Relaxed structures from a DFT study of these cases:
- bulk wurtzite GaN; stress-free
- bulk NiAs-type MoN; stress-free
- a shorted capacitor of wurtzite GaN (0001) between Mo-ended MoN(0001) electrodes; 8 cation planes thick, NiAs-type MoN strained to fit the film, single domain

They can include metastable forms, forms that only their symmetry keeps from distorting, and reference structures, such as a clean host or a free molecule. Many lattices were held, and may come from another functional. Learned potentials proposed many of the starting structures, and made any amorphous part.

A periodic stack of film and electrode (24 Ga, 20 Mo and 40 N atoms), relaxed in r2SCAN+rVV10 with its third lattice vector free:
84
Lattice="0 5.5101 0 -4.7719 2.7551 0 2.3489 0.4617 34.7928" pbc="T T T"
Ga -3.177 5.511 0.048
Ga -4.763 8.262 0.05
Ga -1.581 2.759 0.054
N -1.605 2.742 2.002
N -3.154 5.492 1.999
N 0.011 5.53 2
Ga 0.008 3.669 2.612
Ga -3.173 3.67 2.663
Ga -1.582 6.424 2.656
N -3.179 3.669 4.602
N 0.003 3.668 4.57
N -1.588 6.424 4.597
Ga -1.584 2.753 5.237
Ga -3.183 5.509 5.236
Ga 0.001 5.5 5.236
N -1.588 2.749 7.184
N -3.182 5.504 7.181
N 0.001 5.5 7.181
Ga -3.182 3.666 7.825
Ga 0.002 3.666 7.831
Ga -1.59 6.419 7.826
N -3.184 3.669 9.772
N 0.002 3.669 9.776
N -1.59 6.42 9.773
Ga -1.591 2.749 10.411
Ga -3.181 5.504 10.425
Ga 0 5.505 10.427
N -1.594 2.759 12.351
N -3.184 5.514 12.375
N -0.002 5.515 12.378
Ga -3.171 3.673 13.016
Ga -0.015 3.67 13.014
Ga -1.595 6.447 13.015
N -3.165 3.674 14.961
N -0.028 3.669 14.96
N -1.601 6.464 14.961
Ga -3.19 5.522 15.587
Ga -0.007 5.522 15.569
Ga -1.598 2.766 15.742
Ga -3.209 5.516 18.013
Ga -0.025 5.514 17.961
Ga -1.623 2.762 18.399
N 0.756 1.364 19.214
N 0.75 4.151 19.213
N -1.595 5.515 19.207
Mo -0.03 2.756 20.58
Mo -2.411 4.134 20.573
Mo -0.032 5.513 20.631
Mo -2.414 6.892 20.574
N -1.618 2.759 21.899
N 0.767 1.375 22.041
N 0.769 4.135 22.031
N -1.63 5.512 22.026
Mo -0.082 2.765 23.508
Mo -2.367 4.083 23.496
Mo -0.075 5.495 23.502
Mo -2.372 6.945 23.497
N 1.559 2.754 24.846
N -0.835 4.125 25.004
N 1.558 5.51 24.955
N -0.837 6.898 24.977
Mo 0.04 2.735 26.413
Mo -2.493 4.182 26.399
Mo -0.001 5.547 26.396
Mo -2.478 6.824 26.4
N -1.619 2.759 27.787
N 0.766 1.381 27.928
N 0.768 4.133 27.89
N -1.619 5.508 27.87
Mo -0.085 2.778 29.309
Mo -2.371 4.099 29.298
Mo -0.064 5.479 29.292
Mo -2.379 6.933 29.298
N 1.549 2.76 30.782
N 1.556 5.512 30.815
N -0.833 6.886 30.819
N -0.833 4.129 30.871
Mo -0.015 2.723 32.203
Mo -2.447 4.142 32.195
Mo -0.01 5.532 32.194
Mo -2.419 6.889 32.2
N -0.827 4.133 34.017
N 0.766 1.382 34.072
N -2.417 6.889 34.368
